Relaxed structures from a DFT study of these cases:
- tetrakis(tert-butoxo)hafnium adsorbed on β-Si3N4(0001) with 6.0 OH and 6.0 NH per nm²
- the reaction O-H* + Hf(OtBu)4 → O-Hf(OtBu)3* + tBuOH (Hf(OtBu)4 = tetrakis(tert-butoxo)hafnium) on β-Si3N4(0001) with 6.0 OH and 6.0 NH per nm²
- the reaction N-H* + Hf(OtBu)4 → N-Hf(OtBu)3* + tBuOH (Hf(OtBu)4 = tetrakis(tert-butoxo)hafnium) on β-Si3N4(0001) with 6.0 OH and 6.0 NH per nm²

They can include metastable forms and reference structures, such as a clean host or a free molecule. Learned potentials proposed many of the starting structures, and made any amorphous part.

A slab (C16H72HfN60O13Si45), relaxed in r2SCAN+rVV10 with the first 60 atoms held:
207
Lattice="13.1581 0 0 -6.5791 11.3953 0 0 0 30" pbc="T T F"
H 10.907 0.976 6
H 6.859 1.361 6
H 1.971 1.461 6
H 4.328 4.775 6
H 0.28 5.159 6
H 8.55 5.26 6
H -2.251 8.573 6
H 6.859 8.958 6
H 1.971 9.058 6
H 4.546 1.866 6.36
H -0.657 2.727 6.36
H 9.268 3.005 6.359
H -2.033 5.664 6.36
H 5.922 6.525 6.36
H 2.69 6.803 6.359
H 4.546 9.463 6.36
H -0.657 10.323 6.36
H -3.89 10.602 6.359
N 8.772 0 7.197
Si 10.487 0.212 7.197
Si 7.731 1.378 7.197
Si 1.52 2.207 7.197
N -0.203 2.392 7.197
N 4.609 2.426 7.197
N 8.752 2.779 7.197
N 2.193 3.798 7.197
Si 3.908 4.011 7.197
Si 1.152 5.177 7.197
Si 8.099 6.006 7.197
N -1.97 6.225 7.197
N 6.376 6.19 7.197
N 2.173 6.577 7.197
N -4.386 7.597 7.197
Si -2.672 7.809 7.197
Si 7.731 8.975 7.197
Si 1.52 9.804 7.197
N -0.203 9.989 7.197
N 4.609 10.023 7.197
N -4.406 10.375 7.197
N 4.386 0 8.649
N 10.985 1.02 8.649
N 1.97 1.372 8.649
N 6.782 1.406 8.649
Si 5.059 1.591 8.649
Si -1.152 2.42 8.649
Si 9.251 3.586 8.649
N -2.193 3.798 8.649
N 4.406 4.818 8.649
N 0.203 5.205 8.649
N 8.549 5.171 8.649
Si -1.52 5.39 8.649
Si 5.427 6.218 8.649
Si 2.672 7.384 8.649
N 4.386 7.597 8.649
N -2.173 8.617 8.649
N 1.97 8.969 8.649
N 6.782 9.003 8.649
Si 5.059 9.188 8.649
Si -1.152 10.017 8.649
Si -3.908 11.183 8.649
Si 10.496 0.196 10.096
Si 7.742 1.384 10.1
Si 1.504 2.208 10.1
N -0.222 2.398 10.099
N 4.62 2.417 10.102
N 8.764 2.789 10.103
N 2.187 3.797 10.112
Si 3.905 4.001 10.099
Si 1.159 5.189 10.097
Si 8.082 6.008 10.097
N -1.97 6.207 10.099
N 6.357 6.191 10.1
N 2.181 6.591 10.098
N -4.387 7.598 10.124
Si -2.666 7.797 10.099
Si 7.743 8.992 10.099
Si 1.506 9.805 10.096
N -0.219 9.992 10.098
N 4.619 10.004 10.101
N -4.387 10.389 10.102
N 2.199 11.392 10.115
N 11.003 0.991 11.548
N 4.368 4.822 11.545
N 0.213 5.234 11.547
N 8.529 5.177 11.546
N 1.943 8.972 11.548
N 1.941 1.375 11.551
N 6.814 1.406 11.557
Si 5.093 1.602 11.568
Si -1.162 2.406 11.562
Si 9.24 3.603 11.567
Si -1.506 5.384 11.56
Si 5.404 6.199 11.559
Si 2.666 7.403 11.558
N -2.159 8.592 11.553
N 6.806 9.03 11.554
Si 5.085 9.177 11.562
Si -1.162 10.008 11.561
Si -3.9 11.209 11.563
N 4.398 0.009 11.657
N 10.961 3.796 11.666
N 4.384 7.599 11.657
N 4.599 2.5 12.928
N 6.411 6.202 12.937
Si 10.484 0.207 13.007
Si 7.734 1.357 13.028
Si 1.544 2.219 13.02
N -0.169 2.424 12.968
N 8.76 2.738 12.993
Si 3.886 4.027 13.018
Si 1.149 5.164 13.011
Si 8.098 6.021 13.005
N -2.017 6.237 12.971
N 2.174 6.543 12.972
Si -2.687 7.819 13.018
Si 7.74 8.962 13.019
Si 1.54 9.817 13.011
N -0.166 10.017 12.971
N 4.578 10.026 12.973
N -4.38 10.33 12.964
N 2.179 3.805 13.121
N 2.211 11.392 13.129
N -4.384 7.596 13.163
H 9.556 2.616 13.621
H -0.47 3.146 13.623
H -2.498 5.615 13.619
H 2.951 6.441 13.624
H 4.101 9.404 13.626
H -3.614 10.252 13.633
H -0.468 10.743 13.621
H 6.018 6.721 13.714
H 4.69 1.982 13.792
H 1.843 0.437 14.241
H 11.863 1.413 14.193
H 8.458 4.211 14.162
H -0.575 5.764 14.211
H 1.883 8.031 14.215
H -1.299 9.01 14.208
H 6.031 9.595 14.214
O 10.96 1.066 14.312
O 6.697 1.252 14.262
O 2.002 1.389 14.346
O 0.17 5.147 14.321
O 8.593 5.167 14.305
O -2.206 8.675 14.326
O 2.052 8.984 14.321
O 6.778 8.983 14.337
O 4.212 4.868 14.372
H 5.068 4.965 14.807
H 6.671 1.672 15.154
H 10.58 3.967 15.206
H 5.048 7.546 15.243
H 4.286 0.753 15.326
H 3.609 6.724 15.897
H -1.023 11.101 16.011
H -3.343 6.227 16.103
C 4.462 7.357 16.143
C 4.697 0.337 16.245
C 10.904 3.665 16.205
H 10.739 2.593 16.309
H -1.186 3.874 16.291
H 4.089 8.319 16.5
H 3.597 2.86 16.585
O 6.166 2.238 16.685
O 5.83 5.441 16.721
H 7.141 7.729 16.694
H -2.655 11.103 16.69
O 8.742 4.061 17.137
C -2.919 5.935 17.063
H -1.87 6.24 17.096
C 5.087 1.429 17.233
C 5.318 6.696 17.215
C 10.114 4.428 17.259
C 3.9 2.349 17.502
Hf 6.865 3.947 17.454
C 6.512 7.574 17.572
H 3.044 1.781 17.873
H -3.456 6.467 17.852
H 6.185 8.55 17.937
H 3.614 5.768 18.161
H 6.46 0.155 18.303
H 4.153 3.099 18.259
C 4.447 6.419 18.436
H 7.109 7.098 18.357
C 5.59 0.779 18.517
C 10.587 4.025 18.652
H 10.461 2.951 18.797
H -1.517 4.274 18.787
H 4.04 7.351 18.834
H 4.814 0.151 18.959
H 5.874 1.54 19.244
H 5.027 5.93 19.218
O 6.62 3.953 19.344
H 10.009 4.554 19.412
H 8.714 3.075 20.71
H 8.247 5.567 20.651
C 6.762 4.001 20.759
H 6.589 6.159 20.843
H 7.378 1.93 20.895
H 4.681 4.518 21.046
H 5.008 2.779 21.08
C 7.291 5.379 21.143
C 7.746 2.915 21.184
C 5.389 3.757 21.377
H 7.439 5.447 22.222
H 7.883 2.927 22.267
H 5.448 3.788 22.466

A slab (C16H72HfN60O13Si45), relaxed in r2SCAN+rVV10 with the first 60 atoms held:
207
Lattice="13.1581 0 0 -6.5791 11.3953 0 0 0 30" pbc="T T F"
H 10.907 0.976 6
H 6.859 1.361 6
H 1.971 1.461 6
H 4.328 4.775 6
H 0.28 5.159 6
H 8.55 5.26 6
H -2.251 8.573 6
H 6.859 8.958 6
H 1.971 9.058 6
H 4.546 1.866 6.36
H -0.657 2.727 6.36
H 9.268 3.005 6.359
H -2.033 5.664 6.36
H 5.922 6.525 6.36
H 2.69 6.803 6.359
H 4.546 9.463 6.36
H -0.657 10.323 6.36
H -3.89 10.602 6.359
N 8.772 0 7.197
Si 10.487 0.212 7.197
Si 7.731 1.378 7.197
Si 1.52 2.207 7.197
N -0.203 2.392 7.197
N 4.609 2.426 7.197
N 8.752 2.779 7.197
N 2.193 3.798 7.197
Si 3.908 4.011 7.197
Si 1.152 5.177 7.197
Si 8.099 6.006 7.197
N -1.97 6.225 7.197
N 6.376 6.19 7.197
N 2.173 6.577 7.197
N -4.386 7.597 7.197
Si -2.672 7.809 7.197
Si 7.731 8.975 7.197
Si 1.52 9.804 7.197
N -0.203 9.989 7.197
N 4.609 10.023 7.197
N -4.406 10.375 7.197
N 4.386 0 8.649
N 10.985 1.02 8.649
N 1.97 1.372 8.649
N 6.782 1.406 8.649
Si 5.059 1.591 8.649
Si -1.152 2.42 8.649
Si 9.251 3.586 8.649
N -2.193 3.798 8.649
N 4.406 4.818 8.649
N 0.203 5.205 8.649
N 8.549 5.171 8.649
Si -1.52 5.39 8.649
Si 5.427 6.218 8.649
Si 2.672 7.384 8.649
N 4.386 7.597 8.649
N -2.173 8.617 8.649
N 1.97 8.969 8.649
N 6.782 9.003 8.649
Si 5.059 9.188 8.649
Si -1.152 10.017 8.649
Si -3.908 11.183 8.649
Si 10.485 0.2 10.1
Si 7.738 1.39 10.096
Si 1.513 2.214 10.099
N -0.217 2.387 10.102
N 4.618 2.413 10.098
N 8.763 2.79 10.098
N 2.195 3.805 10.111
Si 3.914 3.999 10.097
Si 1.16 5.191 10.099
Si 8.085 6.007 10.099
N -1.968 6.201 10.101
N 6.36 6.199 10.099
N 2.188 6.59 10.099
N -4.385 7.597 10.124
Si -2.663 7.791 10.099
Si 7.74 8.988 10.096
Si 1.5 9.804 10.096
N -0.225 9.991 10.101
N 4.612 10.007 10.103
N -4.397 10.391 10.1
N 2.187 11.392 10.114
N 1.993 1.404 11.545
N 6.798 1.428 11.548
N 4.426 4.796 11.547
N 1.936 8.968 11.547
N 6.798 9.014 11.545
N 10.968 0.993 11.557
Si 5.077 1.587 11.559
Si -1.158 2.384 11.569
Si 9.248 3.599 11.561
N 0.219 5.229 11.551
N 8.521 5.171 11.552
Si -1.501 5.37 11.563
Si 5.416 6.209 11.56
Si 2.664 7.401 11.563
N -2.162 8.583 11.553
Si 5.08 9.189 11.567
Si -1.175 10 11.561
Si -3.914 11.213 11.559
N 4.387 0.001 11.657
N 10.967 3.783 11.659
N 4.386 7.602 11.668
N -0.134 2.361 12.93
N -4.419 10.339 12.935
Si 10.465 0.221 13.027
Si 7.731 1.355 13.011
Si 1.546 2.217 13.018
N 4.58 2.444 12.971
N 8.757 2.732 12.971
Si 3.897 4.021 13.01
Si 1.149 5.15 13.019
Si 8.116 6.013 13.018
N -2.022 6.226 12.964
N 6.411 6.223 12.971
N 2.181 6.532 12.968
Si -2.687 7.809 13.019
Si 7.743 8.966 13.003
Si 1.516 9.81 13.007
N -0.186 10.014 12.973
N 4.571 10.038 12.993
N 2.205 3.808 13.119
N 2.18 11.382 13.128
N 8.771 7.595 13.162
H 4.102 1.823 13.624
H 9.538 2.628 13.619
H -2.474 5.602 13.632
H 2.957 6.432 13.624
H 6.113 6.951 13.62
H 4.071 9.409 13.624
H -0.486 10.738 13.626
H -3.792 10.441 13.725
H -0.625 2.558 13.792
H 6.014 1.952 14.218
H 8.458 4.216 14.206
H 5.276 5.213 14.215
H -0.546 5.78 14.238
H 1.868 8.014 14.195
H -1.284 8.973 14.214
H 6.004 9.56 14.177
O 10.889 1.175 14.259
O 6.754 1.327 14.321
O 4.369 4.877 14.321
O 0.199 5.166 14.344
O 8.621 5.169 14.324
O -2.187 8.629 14.338
O 2.02 8.97 14.312
O 6.759 8.956 14.306
O 2.122 1.515 14.367
H 1.77 0.757 14.852
H 11.264 1 15.154
H 4.735 7.841 15.214
H -2.571 10.861 15.229
H -1.568 3.52 15.284
H 4.033 1.118 15.897
H 10.08 2.94 16.03
C 4.137 0.059 16.134
C 11.056 3.386 16.225
H 7.071 7.415 16.151
C 4.303 7.729 16.211
H 3.963 6.697 16.317
H 3.447 8.398 16.291
H 0.646 3.116 16.479
H -1.428 11.279 16.498
O 12.004 1.182 16.681
H -2.26 4.377 16.654
H -3.507 8.959 16.66
O -4.795 11.257 16.701
C 6.595 7.214 17.111
O 5.701 9.442 17.115
C -1.308 2.532 17.206
H 6.343 6.153 17.166
C -3.454 11.049 17.198
C 5.343 8.069 17.268
C 0.085 3.114 17.417
Hf 6.553 11.116 17.446
C -3.316 9.571 17.543
H 0.027 4.143 17.779
H 7.312 7.438 17.905
H -2.311 9.346 17.906
H 3.194 1.584 18.161
H 0.64 2.53 18.16
H 10.1 1.992 18.35
H -4.031 9.299 18.326
C 3.33 0.534 18.427
C 11.08 2.443 18.519
C 4.743 7.894 18.659
H 4.339 0.406 18.824
H 4.44 6.857 18.819
H 3.867 8.535 18.777
H 10.935 3.438 18.944
H 2.614 0.276 19.206
H 11.626 1.836 19.24
O -6.472 11.317 19.334
H 5.478 8.159 19.422
H 7.212 9.105 20.673
H 4.85 10.022 20.738
H -4.567 10.205 20.829
C 6.665 11.194 20.753
H 11.161 0.369 20.899
H 1.625 1.3 21.005
H -0.025 1.94 21.045
C -5.596 10.025 21.145
C 5.228 10.937 21.195
C 0.608 1.104 21.347
H -5.603 9.881 22.227
H 5.176 10.831 22.28
H 0.613 1.052 22.437

A slab (H36N60O9Si45), relaxed in r2SCAN+rVV10 with the first 60 atoms held:
150
Lattice="13.1581 0 0 -6.5791 11.3953 0 0 0 30" pbc="T T F"
H 10.907 0.976 6
H 6.859 1.361 6
H 1.971 1.461 6
H 4.328 4.775 6
H 0.28 5.159 6
H 8.55 5.26 6
H -2.251 8.573 6
H 6.859 8.958 6
H 1.971 9.058 6
H 4.546 1.866 6.36
H -0.657 2.727 6.36
H 9.268 3.005 6.359
H -2.033 5.664 6.36
H 5.922 6.525 6.36
H 2.69 6.803 6.359
H 4.546 9.463 6.36
H -0.657 10.323 6.36
H -3.89 10.602 6.359
N 8.772 0 7.197
Si 10.487 0.212 7.197
Si 7.731 1.378 7.197
Si 1.52 2.207 7.197
N -0.203 2.392 7.197
N 4.609 2.426 7.197
N 8.752 2.779 7.197
N 2.193 3.798 7.197
Si 3.908 4.011 7.197
Si 1.152 5.177 7.197
Si 8.099 6.006 7.197
N -1.97 6.225 7.197
N 6.376 6.19 7.197
N 2.173 6.577 7.197
N -4.386 7.597 7.197
Si -2.672 7.809 7.197
Si 7.731 8.975 7.197
Si 1.52 9.804 7.197
N -0.203 9.989 7.197
N 4.609 10.023 7.197
N -4.406 10.375 7.197
N 4.386 0 8.649
N 10.985 1.02 8.649
N 1.97 1.372 8.649
N 6.782 1.406 8.649
Si 5.059 1.591 8.649
Si -1.152 2.42 8.649
Si 9.251 3.586 8.649
N -2.193 3.798 8.649
N 4.406 4.818 8.649
N 0.203 5.205 8.649
N 8.549 5.171 8.649
Si -1.52 5.39 8.649
Si 5.427 6.218 8.649
Si 2.672 7.384 8.649
N 4.386 7.597 8.649
N -2.173 8.617 8.649
N 1.97 8.969 8.649
N 6.782 9.003 8.649
Si 5.059 9.188 8.649
Si -1.152 10.017 8.649
Si -3.908 11.183 8.649
Si 10.488 0.201 10.099
Si 7.738 1.389 10.096
Si 1.51 2.211 10.098
N -0.219 2.391 10.101
N 4.617 2.41 10.099
N 8.762 2.79 10.097
N 2.194 3.801 10.116
Si 3.913 3.998 10.099
Si 1.159 5.189 10.101
Si 8.083 6.009 10.097
N -1.966 6.204 10.102
N 6.358 6.199 10.099
N 2.186 6.589 10.099
N -4.386 7.597 10.12
Si -2.665 7.792 10.098
Si 7.741 8.989 10.098
Si 1.503 9.803 10.098
N -0.222 9.991 10.101
N 4.614 10.009 10.101
N -4.393 10.389 10.1
N 2.19 11.393 10.121
N 1.977 1.389 11.54
N 6.797 1.423 11.547
N 4.42 4.793 11.548
N 8.519 5.174 11.548
N 1.941 8.968 11.549
N 6.799 9.026 11.549
N 10.975 1.004 11.557
Si 5.075 1.587 11.563
Si -1.156 2.403 11.569
Si 9.244 3.605 11.557
N 0.22 5.223 11.552
Si -1.499 5.379 11.568
Si 5.415 6.205 11.563
Si 2.663 7.396 11.565
N -2.164 8.588 11.55
Si 5.079 9.185 11.563
Si -1.168 9.998 11.563
Si -3.912 11.205 11.561
N 10.962 3.793 11.66
N 4.385 7.599 11.665
N -2.19 11.393 11.664
N -0.141 2.378 12.931
Si 10.463 0.22 13.005
Si 7.725 1.355 13.009
Si 1.543 2.215 13.012
N 4.58 2.446 12.974
N 8.75 2.732 12.962
Si 3.896 4.022 13.017
Si 1.144 5.142 13.027
Si 8.115 6.016 13.015
N -2.014 6.24 12.968
N 6.412 6.221 12.968
N 2.177 6.523 12.967
Si -2.69 7.815 13.017
Si 7.733 8.958 13.015
Si 1.529 9.803 13.013
N -0.172 10.007 12.972
N 4.564 10.042 12.974
N -4.402 10.331 12.963
N 2.203 3.796 13.142
N 8.77 7.597 13.146
N 2.185 11.386 13.148
H 4.103 1.827 13.631
H 9.528 2.656 13.615
H -2.455 5.618 13.644
H 2.947 6.429 13.629
H 6.108 6.935 13.63
H 4.085 9.413 13.618
H -3.642 10.258 13.638
H -0.478 10.719 13.635
H -0.602 2.639 13.795
H 6.025 1.954 14.248
H 8.432 4.233 14.233
H 5.273 5.204 14.241
H 1.882 8.027 14.243
H 6.022 9.567 14.223
H 1.836 0.46 14.287
O 10.94 1.124 14.301
O 6.758 1.321 14.324
O 2.074 1.398 14.323
O 4.357 4.892 14.319
O 0.193 5.142 14.346
O 8.63 5.179 14.318
H -0.532 5.781 14.279
O -2.234 8.681 14.324
O 6.746 8.926 14.315
H -1.316 8.986 14.254
O 2.062 8.979 14.319
H 10.509 0.88 15.125

A slab (C12H62HfN60O12Si45), relaxed in r2SCAN+rVV10 with the first 60 atoms held:
192
Lattice="13.1581 0 0 -6.5791 11.3953 0 0 0 30" pbc="T T F"
H 10.907 0.976 6
H 6.859 1.361 6
H 1.971 1.461 6
H 4.328 4.775 6
H 0.28 5.159 6
H 8.55 5.26 6
H -2.251 8.573 6
H 6.859 8.958 6
H 1.971 9.058 6
H 4.546 1.866 6.36
H -0.657 2.727 6.36
H 9.268 3.005 6.359
H -2.033 5.664 6.36
H 5.922 6.525 6.36
H 2.69 6.803 6.359
H 4.546 9.463 6.36
H -0.657 10.323 6.36
H -3.89 10.602 6.359
N 8.772 0 7.197
Si 10.487 0.212 7.197
Si 7.731 1.378 7.197
Si 1.52 2.207 7.197
N -0.203 2.392 7.197
N 4.609 2.426 7.197
N 8.752 2.779 7.197
N 2.193 3.798 7.197
Si 3.908 4.011 7.197
Si 1.152 5.177 7.197
Si 8.099 6.006 7.197
N -1.97 6.225 7.197
N 6.376 6.19 7.197
N 2.173 6.577 7.197
N -4.386 7.597 7.197
Si -2.672 7.809 7.197
Si 7.731 8.975 7.197
Si 1.52 9.804 7.197
N -0.203 9.989 7.197
N 4.609 10.023 7.197
N -4.406 10.375 7.197
N 4.386 0 8.649
N 10.985 1.02 8.649
N 1.97 1.372 8.649
N 6.782 1.406 8.649
Si 5.059 1.591 8.649
Si -1.152 2.42 8.649
Si 9.251 3.586 8.649
N -2.193 3.798 8.649
N 4.406 4.818 8.649
N 0.203 5.205 8.649
N 8.549 5.171 8.649
Si -1.52 5.39 8.649
Si 5.427 6.218 8.649
Si 2.672 7.384 8.649
N 4.386 7.597 8.649
N -2.173 8.617 8.649
N 1.97 8.969 8.649
N 6.782 9.003 8.649
Si 5.059 9.188 8.649
Si -1.152 10.017 8.649
Si -3.908 11.183 8.649
N 8.77 0.003 10.117
Si 10.489 0.202 10.096
Si 7.736 1.39 10.103
Si 1.503 2.211 10.097
N -0.221 2.402 10.098
N 4.612 2.404 10.103
N 8.762 2.791 10.097
N 2.193 3.799 10.122
Si 3.915 3.993 10.098
Si 1.163 5.193 10.098
Si 8.083 6.005 10.095
N -1.962 6.212 10.101
N 6.359 6.189 10.1
N 2.189 6.592 10.102
N 8.772 7.592 10.116
Si -2.667 7.798 10.099
Si 7.739 8.98 10.097
Si 1.51 9.806 10.1
N -0.218 9.99 10.101
N 4.62 10.012 10.1
N -4.4 10.386 10.097
N 10.972 1.02 11.538
N 1.936 1.375 11.549
N 8.522 5.169 11.543
N 1.986 8.99 11.543
N 6.799 8.995 11.548
N 6.796 1.429 11.557
Si 5.076 1.577 11.568
Si -1.172 2.413 11.556
Si 9.245 3.597 11.56
N 4.416 4.787 11.551
N 0.222 5.229 11.55
Si -1.497 5.394 11.564
Si 5.414 6.199 11.562
Si 2.675 7.413 11.564
N -2.182 8.601 11.553
Si 5.078 9.189 11.565
Si -1.154 9.998 11.57
Si -3.918 11.199 11.556
N -2.195 3.809 11.663
N 4.397 7.593 11.664
N -2.2 11.388 11.662
N -0.131 9.975 12.924
N 4.603 10.085 12.93
Si 10.475 0.228 13.008
Si 7.719 1.349 13.033
Si 1.524 2.219 13.011
N -0.177 2.43 12.964
N 4.559 2.439 12.973
N 8.757 2.732 12.97
Si 3.883 4.015 13.014
Si 1.155 5.166 13.016
Si 8.12 6.007 13.003
N 6.414 6.199 12.973
N -1.998 6.254 12.977
N 2.181 6.536 12.964
Si -2.683 7.827 13.013
Si 7.714 8.949 13.009
Si 1.559 9.813 13.023
N -4.418 10.332 12.968
N 8.774 7.587 13.138
N 8.781 0.008 13.157
N 2.186 3.797 13.152
H 4.106 1.813 13.638
H 9.543 2.613 13.61
H -0.48 3.151 13.618
H -2.476 5.629 13.626
H 2.938 6.472 13.642
H 6.098 6.908 13.633
H -3.624 10.24 13.601
H 4.591 9.547 13.788
H -0.612 10.133 13.8
H 1.866 0.413 14.17
H 11.866 1.4 14.203
H 6.026 1.992 14.249
H 8.507 4.205 14.162
H -0.551 5.782 14.223
O 10.947 1.098 14.313
O 2.021 1.365 14.313
O 4.338 4.883 14.322
O 0.172 5.139 14.322
H 5.259 5.182 14.25
O 8.657 5.162 14.299
H 1.804 8.053 14.286
O -2.22 8.721 14.304
O 6.781 8.908 14.338
O 6.767 1.375 14.355
O 2.029 8.993 14.353
H -2.861 8.784 15.044
H -1.985 11.003 15.653
H 6.835 4.699 15.982
H 3.77 10.653 16.158
H 3.275 0.579 16.339
Hf 7.283 8.895 16.254
O -3.973 9.379 16.357
C -2.502 11.274 16.577
H -1.371 8.784 16.704
H 11.774 1.192 16.802
H 5.312 5.115 16.795
H 9.027 5.502 16.897
O 6.99 7.149 16.949
C 6.358 4.849 16.951
O 6.186 10.159 17.148
H 4.801 0.381 17.221
H 3.733 9.187 17.16
C 3.802 10.277 17.181
C -3.054 10.033 17.267
H 6.398 3.907 17.502
C -1.94 9.046 17.596
C 7.085 5.949 17.713
H 2.927 10.665 17.707
C 11.812 0.839 17.832
C 8.562 5.613 17.878
C 5.088 10.718 17.869
H -2.357 8.133 18.026
H -0.397 1.142 18.279
H -1.251 9.486 18.319
H -4.64 11.096 18.283
H 11 1.312 18.388
H 8.687 4.68 18.431
H 9.072 6.408 18.425
C -3.822 10.415 18.526
H 5.375 6.472 18.923
H -4.237 9.522 19.005
C 6.424 6.203 19.062
H -3.163 10.907 19.244
H 5.092 9.102 19.3
C 5.159 10.192 19.297
H 6.927 7.021 19.584
H 6.472 5.311 19.689
H 6.103 10.484 19.762
H 4.339 10.591 19.897

A slab (C12H62HfN60O12Si45), relaxed in r2SCAN+rVV10 with the first 60 atoms held:
192
Lattice="13.1581 0 0 -6.5791 11.3953 0 0 0 30" pbc="T T F"
H 10.907 0.976 6
H 6.859 1.361 6
H 1.971 1.461 6
H 4.328 4.775 6
H 0.28 5.159 6
H 8.55 5.26 6
H -2.251 8.573 6
H 6.859 8.958 6
H 1.971 9.058 6
H 4.546 1.866 6.36
H -0.657 2.727 6.36
H 9.269 3.005 6.359
H -2.033 5.664 6.36
H 5.922 6.525 6.36
H 2.689 6.803 6.359
H 4.546 9.463 6.36
H -0.657 10.323 6.36
H -3.89 10.602 6.359
N 8.772 0 7.197
Si 10.487 0.212 7.197
Si 7.731 1.379 7.197
Si 1.52 2.207 7.197
N -0.203 2.392 7.197
N 4.609 2.426 7.197
N 8.752 2.779 7.197
N 2.193 3.798 7.197
Si 3.908 4.011 7.197
Si 1.152 5.177 7.197
Si 8.099 6.006 7.197
N -1.97 6.225 7.197
N 6.376 6.191 7.197
N 2.173 6.577 7.197
N -4.386 7.597 7.197
Si -2.672 7.809 7.197
Si 7.731 8.975 7.197
Si 1.52 9.804 7.197
N -0.203 9.989 7.197
N 4.609 10.023 7.197
N -4.406 10.375 7.197
N 4.386 0 8.649
N 10.985 1.02 8.649
N 1.97 1.372 8.649
N 6.783 1.406 8.649
Si 5.059 1.591 8.649
Si -1.152 2.42 8.649
Si 9.251 3.586 8.649
N -2.193 3.799 8.649
N 4.406 4.818 8.649
N 0.203 5.205 8.649
N 8.549 5.171 8.649
Si -1.52 5.389 8.649
Si 5.427 6.218 8.649
Si 2.672 7.384 8.649
N 4.386 7.597 8.649
N -2.173 8.617 8.649
N 1.97 8.969 8.649
N 6.782 9.003 8.649
Si 5.059 9.188 8.649
Si -1.152 10.017 8.649
Si -3.908 11.183 8.649
N 8.771 0.001 10.122
Si 10.491 0.201 10.095
Si 7.739 1.391 10.094
Si 1.515 2.195 10.11
N -0.216 2.392 10.104
N 4.612 2.411 10.097
N 8.775 2.785 10.094
N 2.191 3.794 10.116
Si 3.91 3.996 10.095
Si 1.162 5.186 10.096
Si 8.081 6.01 10.091
N -1.969 6.209 10.098
N 6.357 6.195 10.097
N 2.183 6.591 10.101
N -4.387 7.597 10.116
Si -2.669 7.798 10.092
Si 7.745 8.996 10.088
Si 1.501 9.808 10.099
N -0.223 9.995 10.103
N 4.604 10.006 10.096
N -4.391 10.393 10.121
N 10.996 0.997 11.547
N 6.795 1.433 11.54
Si 9.262 3.602 11.549
N 4.414 4.799 11.54
N 0.217 5.241 11.545
N 8.522 5.164 11.532
N -2.167 8.597 11.543
N 6.776 8.986 11.516
N 1.959 1.371 11.566
Si 5.066 1.585 11.56
Si -1.15 2.402 11.572
Si -1.499 5.399 11.564
Si 5.407 6.207 11.556
Si 2.654 7.409 11.565
N 1.931 8.978 11.555
Si 5.066 9.18 11.554
Si -1.173 10.014 11.566
N 4.383 0.003 11.665
N -2.177 3.804 11.67
N 4.374 7.596 11.663
Si -3.929 11.164 11.655
Si 7.736 8.976 12.949
Si 10.458 0.216 13.004
Si 7.733 1.374 12.997
Si 1.564 2.226 13.016
N -0.154 2.405 12.995
N 4.571 2.457 12.968
N 8.785 2.728 12.951
Si 3.887 4.032 13.006
Si 1.148 5.174 13.006
Si 8.103 5.993 12.994
N 6.401 6.204 12.967
N -2.011 6.27 12.973
N 2.162 6.557 12.981
Si -2.728 7.833 12.986
Si 1.519 9.815 13.025
N -0.189 10.009 12.989
N 4.567 10.041 12.962
N -4.39 10.297 13.045
N 2.19 3.829 13.094
N 8.744 7.577 13.129
N 8.758 0.003 13.151
H 4.118 1.842 13.646
H 9.563 2.613 13.6
H -0.448 3.148 13.631
H -2.483 5.643 13.625
H 2.942 6.444 13.629
H 6.109 6.93 13.621
H 4.125 9.419 13.637
H -0.503 10.727 13.645
H 5.984 2.003 14.131
H 8.482 4.18 14.147
H 11.85 1.411 14.157
H 1.883 8.035 14.231
O 10.935 1.098 14.294
O 6.749 1.417 14.288
O 2.205 1.463 14.293
O 4.331 4.9 14.317
O 0.167 5.111 14.314
O 8.642 5.134 14.274
H 5.251 5.203 14.252
H -0.558 5.754 14.252
O -2.318 8.71 14.329
O 2.059 8.986 14.324
O 6.798 8.961 14.309
H -1.423 9.094 14.272
H 6.105 9.64 14.27
H 1.635 1.151 15.071
Hf -3.972 10.277 15.263
H 7.464 6.727 15.675
H 0.38 11.095 15.718
H -3.176 6.507 15.931
O -2.321 11.076 15.856
O 1.21 0.092 16.041
H -0.7 1.98 16.045
H 5.171 10.973 16.193
H -0.216 9.512 16.281
H 5.755 1.817 16.437
O -4.282 8.841 16.472
C -0.072 10.562 16.55
C 7.387 6.973 16.729
H 0.743 2.535 16.919
H 6.532 7.635 16.874
C -0.116 1.862 16.957
C -3.282 6.736 16.99
C -1.4 11.191 16.954
C 0.344 0.419 17.137
C 5.746 10.848 17.113
C 8.669 7.643 17.212
H 6.112 9.821 17.171
C 5.331 1.276 17.28
H 7.214 6.049 17.284
H -2.372 7.225 17.341
H 0.63 10.592 17.386
H 4.356 1.705 17.522
H 9.754 5.795 17.531
H -0.751 2.165 17.792
H -2.066 9.386 17.926
H 5.076 11.031 17.955
H 5.991 1.409 18.14
C -1.945 10.443 18.163
C 1.121 0.296 18.44
H 1.958 0.998 18.446
H -2.911 10.843 18.467
H -5.072 10.681 18.555
C 8.526 7.982 18.694
H 7.635 8.589 18.863
H -1.253 10.534 19.002
H -3.762 8.522 19.064
H 0.477 0.522 19.292
H 8.42 7.062 19.273
